Relaxed point defects in Sm4PtPdCd2O12 (P-1)

Each is one defect in a periodic cell, named by the atoms that it adds and removes. Nearby atoms may have rearranged, and its site needn't be the most stable one. Unless it was free, the lattice is the bulk crystal's, which may come from another functional.

Pt in place of one Cd atom (Cd7O48Pd4Pt5Sm16, charge +1, atomic moments summing to 0.9 μB), loosely relaxed in r2SCAN:
80
Lattice="10.978 0 0.0015 5.4699 -5.9106 -7.9336 5.4616 5.9355 -7.9336" pbc="T T T"
O 10.254 -0.26 -14.041
O 15.686 -0.304 -13.999
Sm 19.051 0.448 -13.848
Sm 13.547 0.452 -13.845
O 12.758 -1.224 -12.431
O 18.261 -1.203 -12.379
O 12.034 1.919 -12.317
O 17.519 1.945 -12.28
Pd 8.2 -2.949 -11.889
Cd 10.945 0.017 -11.901
Cd 16.433 0.018 -11.903
Pd 8.214 2.979 -11.893
O 9.857 -1.885 -11.491
O 15.347 -1.908 -11.521
O 14.608 1.241 -11.421
O 9.132 1.26 -11.375
Sm 10.823 -3.363 -10.013
Sm 16.304 -3.374 -10.005
O 12.99 -2.605 -10.047
Sm 8.34 -0.417 -9.961
Sm 13.817 -0.412 -9.956
Sm 16.329 2.551 -9.966
O 7.513 3.307 -10.041
O 13.01 3.29 -10
O 7.55 -2.656 -9.919
Sm 10.83 2.535 -9.928
O 11.637 0.297 -9.762
O 17.179 0.339 -9.805
O 15.495 -1.694 -8.594
O 14.872 -4.796 -8.504
O 9.891 -1.794 -8.5
O 10.004 4.273 -8.544
O 15.544 4.283 -8.514
O 9.225 -4.698 -8.448
O 14.865 1.049 -8.42
O 9.278 1.063 -8.429
Pt 5.535 -5.87 -7.972
Pt 5.503 -0.049 -7.959
Pt 10.924 -5.852 -7.912
Cd 13.702 -2.95 -7.935
Pt 8.214 -2.95 -7.935
Pt 10.892 -0.031 -7.898
Cd 8.21 2.973 -7.935
Cd 13.697 2.972 -7.936
O 6.536 -4.105 -7.372
O 7.203 -1.201 -7.425
O 12.531 -1.105 -7.363
O 11.853 1.661 -7.352
O 7.142 4.883 -7.444
O 12.53 4.895 -7.447
O 11.911 -4.207 -7.274
O 6.415 1.674 -7.328
O 4.765 -0.368 -6.1
O 8.879 -3.245 -5.951
O 10.192 -0.347 -6.047
Sm 5.604 -2.537 -5.858
Sm 11.102 -2.527 -5.865
Sm 13.594 0.428 -5.935
Sm 8.064 0.451 -5.923
O 14.385 2.656 -5.871
Sm 5.587 3.41 -5.943
Sm 11.069 3.395 -5.902
O 14.414 -3.295 -5.823
O 8.908 2.638 -5.83
O 7.293 -1.211 -4.469
O 12.826 -1.215 -4.456
O 6.526 1.948 -4.389
O 12.031 1.94 -4.374
Pd 8.227 -2.951 -3.983
Cd 5.479 0.004 -3.968
Cd 10.967 0.006 -3.97
Pd 8.205 2.967 -3.978
O 4.433 -1.939 -3.55
O 9.902 -1.928 -3.558
O 3.663 1.219 -3.471
O 9.11 1.226 -3.479
Sm 2.891 -0.441 -2.016
Sm 8.343 -0.418 -2.001
O 11.741 0.356 -1.89
O 6.194 0.379 -1.836

Pt in place of one Pd atom (Cd8O48Pd3Pt5Sm16, charge -2, atomic moments summing to 1.9 μB), relaxed in r2SCAN:
80
Lattice="10.978 0 0.0015 5.4699 -5.9106 -7.9336 5.4616 5.9355 -7.9336" pbc="T T T"
O 15.506 -0.476 -14.124
Sm 13.405 0.46 -14.025
O 10.418 -0.267 -13.948
Sm 19.194 0.423 -13.79
O 12.777 -1.344 -12.7
O 12.092 1.844 -12.477
O 18.11 -0.988 -12.327
Cd 16.218 0.184 -12.092
O 17.383 2.07 -12.075
Pd 19.173 2.977 -11.9
O 9.987 -2.03 -11.724
Cd 11.159 -0.148 -11.706
O 9.263 1.017 -11.474
O 15.279 -1.824 -11.35
O 14.603 1.373 -11.086
Sm 10.664 -3.429 -10.085
O 12.819 -2.472 -10.138
Sm 10.652 2.494 -10.077
O 12.801 3.459 -10.13
O 7.694 -2.683 -9.965
Sm 8.179 -0.399 -10.014
O 7.696 3.245 -9.961
Sm 16.47 -3.33 -9.905
O 16.955 0.307 -9.854
Sm 16.477 2.603 -9.895
Sm 13.97 -0.436 -9.787
O 11.874 0.512 -9.676
O 10.046 -1.598 -8.771
O 10.033 4.329 -8.769
O 9.332 -4.809 -8.496
O 9.332 1.118 -8.5
O 15.511 -1.775 -8.354
O 15.5 4.152 -8.346
O 14.703 -4.925 -8.145
Cd 13.492 -3.068 -8.093
O 14.684 0.975 -8.132
Cd 13.492 2.849 -8.089
Pt 10.953 0.01 -7.934
Pt 16.441 0.009 -7.934
Pt 10.949 5.932 -7.935
Cd 8.415 -2.829 -7.779
Cd 8.417 3.089 -7.777
O 7.222 -0.957 -7.738
O 7.201 4.943 -7.721
O 6.406 -4.132 -7.523
O 6.393 1.792 -7.517
O 12.574 -1.098 -7.368
O 12.574 4.828 -7.372
O 11.873 -4.31 -7.101
O 11.861 1.619 -7.098
O 10.034 -0.493 -6.192
Sm 7.938 0.456 -6.085
Sm 5.428 -2.584 -5.973
O 4.947 -0.291 -6.016
Sm 5.442 3.351 -5.966
O 14.208 -3.226 -5.907
Sm 13.724 0.42 -5.856
O 14.219 2.702 -5.905
Sm 11.257 -2.474 -5.793
Sm 11.242 3.449 -5.781
O 9.107 -3.44 -5.739
O 9.089 2.491 -5.733
O 7.304 -1.353 -4.785
O 6.631 1.841 -4.523
O 12.645 -0.998 -4.395
Cd 10.748 0.166 -4.16
O 11.925 2.046 -4.147
Pt 8.222 -2.957 -3.968
Pd 8.219 2.965 -3.968
Pd 13.71 2.965 -3.968
O 4.523 -2.049 -3.793
Cd 5.688 -0.161 -3.782
O 3.797 1.009 -3.541
O 9.813 -1.823 -3.391
O 9.132 1.365 -3.167
Sm 2.715 -0.404 -2.079
O 11.491 0.288 -1.921
Sm 8.498 -0.44 -1.844
O 6.399 0.495 -1.747
Pt 10.976 -0.003 -0.001

One Cd vacancy (Cd19O120Pd10Pt10Sm40, charge -2), relaxed in r2SCAN:
199
Lattice="10.9506 5.9355 -7.9328 10.9971 5.9105 7.9358 5.4741 -11.8336 -7.9335" pbc="T T T"
O 15.816 -6.141 -13.994
O 12.813 -7.154 -12.443
O 17.513 -3.927 -12.282
Pd 13.648 -2.903 -11.92
Pd 19.176 -2.91 -11.887
O 14.56 -4.621 -11.495
O 15.331 -1.88 -11.529
Sm 16.309 -3.52 -10.155
Sm 14.036 -6.365 -10.11
O 12.989 -2.595 -10.052
Sm 10.851 -3.408 -9.962
O 18.461 -2.609 -10.04
Sm 13.843 -0.424 -9.907
Sm 19.313 -0.431 -9.891
O 11.781 -5.598 -9.788
O 11.693 0.387 -9.763
O 17.173 0.38 -9.795
O 15.557 -1.734 -8.59
O 10.039 -7.626 -8.536
O 14.791 -4.886 -8.471
O 9.344 -4.846 -8.454
O 10.066 -1.709 -8.518
O 21.032 -1.721 -8.477
O 14.77 1.076 -8.39
O 20.261 1.066 -8.379
Cd 13.756 -2.974 -7.965
Cd 19.171 -2.98 -7.953
Pt 16.438 -0.002 -7.95
Pt 5.49 -11.812 -7.939
Cd 8.224 -8.898 -7.918
Pt 10.988 -5.926 -7.947
Cd 8.242 -2.956 -7.937
Pt 10.962 0.026 -7.912
Pt 21.941 0.022 -7.905
Cd 13.642 2.999 -7.897
Cd 19.157 2.981 -7.925
O 7.129 -6.985 -7.452
O 12.63 -1.05 -7.473
O 18.115 -1.041 -7.483
O 11.906 -4.2 -7.365
O 23.618 -1.001 -7.416
O 12.607 4.911 -7.388
O 6.384 -10.093 -7.333
O 12.56 -7.033 -7.347
O 17.384 -4.24 -7.314
O 17.333 1.735 -7.345
O 11.842 1.759 -7.272
O 22.83 1.751 -7.338
O 10.23 -6.245 -6.086
O 10.227 -0.355 -6.068
O 15.706 -0.362 -6.1
O 21.213 -0.319 -6.05
O 15.618 5.623 -6.074
O 15.708 -6.265 -6.048
Sm 8.082 -5.485 -5.953
Sm 13.556 0.45 -5.955
Sm 8.087 0.456 -5.972
Sm 19.061 0.457 -5.958
Sm 5.57 -8.45 -5.89
Sm 11.082 -8.453 -5.892
Sm 13.563 -5.499 -5.949
Sm 11.117 -2.532 -5.947
Sm 16.587 -2.538 -5.947
Sm 22.072 -2.505 -5.934
Sm 24.707 0.451 -5.871
O 25.326 2.71 -5.852
Sm 16.548 3.434 -5.9
Sm 22.064 3.418 -5.909
O 8.912 -9.21 -5.808
O 8.943 -3.294 -5.815
O 14.426 -3.301 -5.831
O 19.907 -3.285 -5.84
O 8.939 2.634 -5.822
O 14.41 2.62 -5.81
O 19.9 2.655 -5.821
Sm 11.09 3.546 -5.706
Sm 13.364 6.39 -5.75
O 7.325 -7.117 -4.482
O 12.798 -7.149 -4.47
O 12.779 -1.255 -4.543
O 7.299 -1.249 -4.546
O 18.28 -1.246 -4.539
O 18.267 4.696 -4.491
O 23.736 4.748 -4.496
O 6.578 -4.002 -4.426
O 12.062 -4.019 -4.428
O 17.55 -4.001 -4.419
O 6.541 1.916 -4.43
O 17.559 1.906 -4.433
O 12.839 4.647 -4.366
O 17.539 7.838 -4.388
O 12.068 1.906 -4.333
O 22.964 1.98 -4.347
Cd 5.482 -5.898 -3.964
Cd 10.96 -5.912 -3.955
Pd 8.224 -2.955 -3.964
Pd 13.71 -2.963 -3.98
Pd 19.205 -2.958 -3.982
Cd 5.488 0.002 -3.975
Cd 10.966 -0.012 -3.966
Cd 16.47 -0.012 -3.987
Cd 21.995 -0.001 -3.952
Pd 8.223 2.935 -3.974
Pd 19.198 2.968 -3.963
Cd 16.401 5.936 -3.974
Pd 13.751 2.928 -3.941
Cd 21.926 5.947 -3.939
O 9.886 3.952 -3.579
O 15.432 3.956 -3.579
O 9.908 -7.826 -3.499
O 4.387 -1.891 -3.5
O 9.871 -1.909 -3.503
O 15.36 -1.915 -3.53
O 20.857 -1.902 -3.538
O 20.837 4.03 -3.493
O 3.67 -4.654 -3.386
O 9.15 -4.662 -3.383
O 14.639 -4.666 -3.416
O 9.123 1.206 -3.448
O 14.659 1.188 -3.43
O 20.129 1.24 -3.435
O 14.586 7.18 -3.419
O 20.116 7.181 -3.387
O 2.023 -2.608 -2.098
O 7.505 -2.617 -2.114
O 12.988 -2.621 -2.135
O 18.51 -2.634 -2.12
O 13.07 3.226 -2.073
O 7.536 3.3 -2.121
O 18.496 3.281 -2.105
Sm 13.687 5.485 -2.054
O 18.489 9.22 -2.087
Sm 13.857 -6.348 -1.979
Sm 5.332 -3.378 -1.981
Sm 10.824 -3.389 -1.994
Sm 16.338 -3.385 -2.018
Sm 2.887 -0.411 -1.981
Sm 8.366 -0.426 -1.976
Sm 13.857 -0.432 -1.982
Sm 19.361 -0.445 -1.995
Sm 5.366 2.542 -2.037
Sm 10.878 2.54 -2.039
Sm 16.332 2.517 -2.017
Sm 19.336 5.478 -1.968
Sm 16.324 8.441 -1.991
Sm 21.809 8.474 -1.979
O 17.208 0.326 -1.864
O 11.582 6.166 -1.868
O 17.183 6.255 -1.876
O 11.705 -5.567 -1.836
O 6.217 0.334 -1.844
O 11.693 0.33 -1.847
O 4.542 -1.711 -0.564
O 10.031 -1.705 -0.577
O 15.528 -1.706 -0.6
O 3.888 1.123 -0.582
O 10.065 4.182 -0.594
O 15.567 4.184 -0.588
O 21.011 10.176 -0.614
O 14.841 -4.831 -0.508
O 9.319 1.075 -0.478
O 14.825 1.063 -0.483
O 14.778 6.937 -0.51
O 20.281 6.976 -0.444
Cd 13.692 -2.976 -0.031
Pt 5.46 0.016 0.018
Pt 10.969 0.006 0.011
Pt 16.476 -0.005 -0.005
Cd 8.225 2.988 -0.011
Cd 13.754 2.977 0.038
Pt 10.959 5.902 0.01
Pt 16.456 5.913 -0.022
Cd 19.226 8.916 0.027
O 7.104 -1.064 0.525
O 12.62 -1.063 0.489
O 12.606 4.833 0.513
O 18.135 4.869 0.452
O 6.409 1.715 0.607
O 11.917 1.706 0.606
O 17.415 1.706 0.584
O 17.365 7.657 0.551
O 15.741 5.567 1.842
O 10.238 -0.325 1.87
O 15.752 -0.33 1.853
Sm 8.084 0.445 2.001
Sm 13.588 0.432 1.988
Sm 11.106 3.385 2.024
Sm 16.622 3.389 2
Sm 13.588 6.348 1.985
O 8.935 2.634 2.127
O 14.458 2.62 2.142
O 12.807 4.667 3.421
O 12.085 1.915 3.536
Pd 8.24 2.959 3.989
Pd 13.735 2.963 3.987
Cd 10.986 5.917 3.97
O 9.896 4.002 4.426
O 14.648 7.15 4.476
O 11.739 6.266 6.055
